Relaxed structures: P63mc ZnO(10-10) on Pnma Zr3N4(100)

2 cells of ZnO(10-10) on 1 of Zr3N4(100), with [1-210] along [010]; the film is strained by +3.9% and +1.5% in the plane and −2.7% along its normal. The learned potential PET-MAD placed the film on the substrate, for up to three pairs of terminations. DFT then relaxed up to 6 Å on each side of the interface, with the rest of the substrate held and the rest of the film rigid, and the same atoms of each slab alone.

The strained slab of P63mc ZnO(10-10) alone (32 O and 32 Zn atoms), relaxed in r2SCAN+rVV10:
64
Lattice="3.2794 0 0 0 10.8134 0 0 0 33.6" pbc="T T F"
O 2.033 4.664 6.923
O 2.033 10.071 6.92
Zn 2.031 1.073 7.243
Zn 2.032 6.479 7.245
Zn 0.393 3.954 7.544
Zn 0.394 9.363 7.543
O 0.392 1.953 7.655
O 0.392 7.359 7.655
O 0.396 4.038 9.615
O 0.395 9.446 9.614
Zn 0.393 2.069 9.681
Zn 0.393 7.476 9.68
O 2.033 1.311 10.425
Zn 2.035 4.716 10.419
O 2.033 6.717 10.425
Zn 2.035 10.123 10.419
Zn 2.035 2.024 12.286
O 2.035 4.03 12.297
Zn 2.035 7.431 12.286
O 2.035 9.437 12.297
O 0.395 1.327 13.155
Zn 0.395 4.728 13.165
O 0.395 6.733 13.155
Zn 0.395 10.134 13.165
Zn 0.395 2.024 15.008
O 0.395 4.03 15.019
Zn 0.395 7.431 15.008
O 0.395 9.437 15.019
O 2.035 1.327 15.878
Zn 2.034 4.728 15.888
O 2.035 6.733 15.878
Zn 2.034 10.134 15.888
Zn 2.035 2.024 17.73
O 2.035 4.03 17.742
Zn 2.035 7.431 17.73
O 2.035 9.437 17.742
O 0.395 1.327 18.6
Zn 0.395 4.728 18.61
O 0.395 6.733 18.6
Zn 0.395 10.134 18.61
Zn 0.395 2.024 20.453
O 0.395 4.03 20.464
Zn 0.395 7.431 20.453
O 0.395 9.437 20.464
O 2.035 1.327 21.323
Zn 2.034 4.728 21.333
O 2.035 6.733 21.323
Zn 2.034 10.134 21.333
Zn 2.035 2.012 23.193
O 2.034 4.018 23.182
Zn 2.035 7.418 23.193
O 2.034 9.425 23.182
O 0.396 1.322 24.032
Zn 0.393 4.751 23.983
O 0.396 6.729 24.032
Zn 0.393 10.158 23.983
O 0.395 4.033 25.899
O 0.395 9.44 25.899
Zn 0.395 2.032 25.983
Zn 0.395 7.439 25.983
Zn 2.034 4.913 26.407
Zn 2.034 10.32 26.407
O 2.035 1.336 26.68
O 2.035 6.743 26.68

The interface (40 N, 32 O, 32 Zn and 30 Zr atoms), relaxed in r2SCAN+rVV10:
134
Lattice="3.2794 0 0 0 10.8134 0 0 0 60.48" pbc="T T F"
N 0.824 2.45 7.275
Zr 2.46 3.729 7.541
N 0.824 5.266 8.248
Zr 2.45 0.949 8.482
N 0.811 10.53 8.495
Zr 2.459 6.614 9.123
N 2.463 2.999 9.519
N 0.821 7.79 9.702
Zr 0.823 4.029 10.342
Zr 0.815 9.835 10.444
N 2.453 0.337 10.571
N 2.46 5.618 10.957
Zr 0.818 7.105 11.902
N 2.459 8.489 11.935
N 0.822 3.067 12.181
Zr 2.461 1.533 12.278
N 0.82 0.197 13.101
Zr 2.46 4.395 13.454
N 0.82 5.709 13.496
Zr 2.46 9.468 13.827
N 2.46 2.443 14.451
N 0.82 8.371 14.551
Zr 0.82 1.345 15.175
N 2.46 5.105 15.506
Zr 0.82 6.418 15.548
N 2.46 10.616 15.902
N 2.46 7.728 16.814
Zr 0.82 9.216 16.761
N 0.82 2.321 17.071
Zr 2.46 3.809 17.123
N 0.82 5.21 17.983
Zr 2.46 1.012 18.337
N 0.82 10.511 18.378
Zr 2.46 6.752 18.709
N 2.46 2.964 19.334
N 0.82 7.849 19.433
Zr 0.82 4.061 20.058
N 2.46 0.302 20.388
Zr 0.82 9.802 20.43
N 2.46 5.604 20.784
Zr 0.82 7.004 21.643
N 2.46 8.492 21.696
Zr 2.46 1.597 22.005
N 0.82 3.086 21.953
N 0.82 0.197 22.865
Zr 2.46 4.395 23.219
N 0.82 5.709 23.261
Zr 2.46 9.468 23.591
N 2.46 2.443 24.216
N 0.82 8.371 24.315
Zr 0.82 1.345 24.94
N 2.46 5.105 25.27
Zr 0.82 6.418 25.312
N 2.46 10.616 25.666
Zr 0.821 9.265 26.517
N 2.464 7.74 26.578
N 0.824 2.33 26.824
Zr 2.465 3.718 26.834
N 0.826 5.203 27.78
N 0.792 10.493 28.175
Zr 2.435 0.981 28.299
Zr 2.486 6.809 28.459
N 2.468 3.023 29.068
N 0.843 7.816 29.26
Zr 0.829 4.181 29.61
N 2.424 0.258 30.236
Zr 0.784 9.846 30.244
N 2.467 5.574 30.498
Zr 0.889 6.945 31.361
N 2.524 8.414 31.554
O 0.399 6.461 33.352
Zn 3.118 8.801 33.361
O 0.088 1.162 33.496
Zn 0.215 2.991 33.727
Zn 1.729 0.477 34.218
Zn 2.029 5.867 34.244
O 1.851 3.868 34.263
O 1.466 9.312 34.325
O 1.849 6.559 36.098
Zn 1.7 8.557 36.122
O 1.762 1.169 36.155
Zn 1.814 3.132 36.18
Zn 0.123 0.437 36.974
O 0.173 3.88 36.976
Zn 0.206 5.879 36.978
O 0.06 9.254 36.99
O 0.143 1.147 38.839
Zn 0.142 3.153 38.827
O 0.143 6.553 38.839
Zn 0.142 8.559 38.827
Zn 1.782 0.449 39.707
O 1.782 3.85 39.697
Zn 1.782 5.856 39.707
O 1.782 9.257 39.697
Zn 1.782 3.153 41.55
Zn 1.782 8.559 41.55
O 1.782 1.147 41.561
O 1.782 6.553 41.561
Zn 0.142 0.449 42.429
O 0.143 3.85 42.419
Zn 0.142 5.856 42.429
O 0.143 9.257 42.419
O 0.143 1.147 44.284
Zn 0.142 3.153 44.272
O 0.143 6.553 44.284
Zn 0.142 8.559 44.272
O 1.782 3.85 45.142
O 1.782 9.257 45.142
Zn 1.782 0.449 45.152
Zn 1.782 5.856 45.152
O 1.782 1.147 47.006
Zn 1.782 3.153 46.995
O 1.782 6.553 47.006
Zn 1.782 8.559 46.995
Zn 0.142 0.449 47.874
O 0.143 3.85 47.864
Zn 0.142 5.856 47.874
O 0.143 9.257 47.864
O 0.142 1.159 49.724
Zn 0.143 3.165 49.735
O 0.142 6.565 49.724
Zn 0.143 8.572 49.735
Zn 1.781 0.426 50.524
Zn 1.781 5.832 50.524
O 1.783 3.854 50.574
O 1.783 9.261 50.574
O 1.782 1.144 52.44
O 1.782 6.55 52.44
Zn 1.783 3.144 52.525
Zn 1.783 8.551 52.525
Zn 0.141 0.264 52.949
Zn 0.141 5.67 52.949
O 0.143 3.841 53.221
O 0.143 9.247 53.221

The interface (40 N, 32 O, 32 Zn and 30 Zr atoms), relaxed in r2SCAN+rVV10:
134
Lattice="3.2794 0 0 0 10.8134 0 0 0 60.48" pbc="T T F"
N 2.456 7.894 7.26
Zr 0.817 8.92 7.732
N 0.836 0.218 8.113
N 0.819 5.283 8.687
Zr 2.474 1.109 8.933
Zr 2.458 6.509 8.934
N 0.817 8.097 9.672
N 2.455 2.812 10.02
Zr 0.815 4.086 10.364
N 2.468 0.166 10.737
Zr 0.829 9.7 11.025
N 2.457 5.658 11.167
Zr 0.816 6.895 12.002
N 2.458 8.456 12.112
Zr 2.46 1.676 12.345
N 0.819 3.135 12.41
N 0.82 0.197 13.261
Zr 2.46 4.395 13.615
N 0.82 5.709 13.657
Zr 2.46 9.468 13.987
N 2.46 2.443 14.612
N 0.82 8.371 14.712
Zr 0.82 1.345 15.336
N 2.46 5.105 15.667
Zr 0.82 6.418 15.709
N 2.46 10.616 16.062
Zr 0.82 9.216 16.922
N 2.46 7.728 16.974
N 0.82 2.321 17.232
Zr 2.46 3.809 17.284
N 0.82 5.21 18.144
Zr 2.46 1.012 18.497
N 0.82 10.511 18.539
Zr 2.46 6.752 18.87
N 2.46 2.964 19.494
N 0.82 7.849 19.594
Zr 0.82 4.061 20.218
N 2.46 0.302 20.549
Zr 0.82 9.802 20.591
N 2.46 5.604 20.945
Zr 0.82 7.004 21.804
N 2.46 8.492 21.857
N 0.82 3.086 22.114
Zr 2.46 1.597 22.166
N 0.82 0.197 23.026
Zr 2.46 4.395 23.38
N 0.82 5.709 23.421
Zr 2.46 9.468 23.752
N 2.46 2.443 24.377
N 0.82 8.371 24.476
Zr 0.82 1.345 25.101
N 2.46 5.105 25.431
Zr 0.82 6.418 25.473
N 2.46 10.616 25.827
N 2.464 7.702 26.708
Zr 0.82 9.142 26.768
N 0.821 2.318 26.989
Zr 2.467 3.887 27.015
N 0.828 5.115 27.837
Zr 2.433 1.085 28.099
N 0.792 10.6 28.423
Zr 2.475 6.663 28.753
N 0.838 7.898 29.172
N 2.48 2.536 29.515
Zr 0.844 4.133 30.078
Zr 0.744 9.608 30.22
N 2.482 5.352 30.318
N 2.371 10.371 31.212
Zr 2.489 1.787 31.62
N 0.876 2.981 31.881
Zn 1.691 4.471 33.433
Zn 2.058 9.909 33.368
O 1.876 6.362 33.455
O 2.083 1.084 33.575
Zn 0.239 7.065 34.143
O 0.413 9.166 34.114
O 0.071 3.778 34.369
Zn 0.444 1.868 34.465
O 0.274 6.516 36.127
Zn 0.337 9.827 36.057
O 0.337 1.012 36.194
Zn 0.219 4.548 36.171
O 1.974 9.179 36.942
Zn 1.976 1.768 37.025
O 1.863 3.754 36.99
Zn 1.914 7.174 36.977
O 1.934 1.048 38.842
Zn 1.934 4.448 38.83
O 1.934 6.454 38.842
Zn 1.934 9.855 38.83
Zn 0.294 1.746 39.71
O 0.295 3.751 39.7
Zn 0.294 7.152 39.71
O 0.295 9.158 39.7
O 0.294 1.048 41.564
Zn 0.294 4.448 41.553
O 0.294 6.454 41.564
Zn 0.294 9.855 41.553
Zn 1.934 1.746 42.432
O 1.934 3.751 42.422
Zn 1.934 7.152 42.432
O 1.934 9.158 42.422
O 1.934 1.048 44.287
Zn 1.934 4.448 44.275
O 1.934 6.454 44.287
Zn 1.934 9.855 44.275
O 0.295 3.751 45.145
O 0.295 9.158 45.145
Zn 0.294 1.746 45.155
Zn 0.294 7.152 45.155
O 0.294 1.048 47.009
Zn 0.294 4.448 46.998
O 0.294 6.454 47.009
Zn 0.294 9.855 46.998
Zn 1.934 1.746 47.877
O 1.934 3.751 47.867
Zn 1.934 7.152 47.877
O 1.934 9.158 47.867
O 1.933 1.036 49.727
Zn 1.934 4.436 49.738
O 1.933 6.442 49.727
Zn 1.934 9.843 49.738
Zn 0.292 1.769 50.527
Zn 0.292 7.176 50.527
O 0.295 3.747 50.577
O 0.295 9.153 50.577
O 0.294 1.051 52.443
O 0.294 6.457 52.443
Zn 0.295 4.457 52.528
Zn 0.295 9.863 52.528
Zn 1.933 1.931 52.952
Zn 1.933 7.337 52.952
O 1.934 3.761 53.224
O 1.934 9.167 53.224
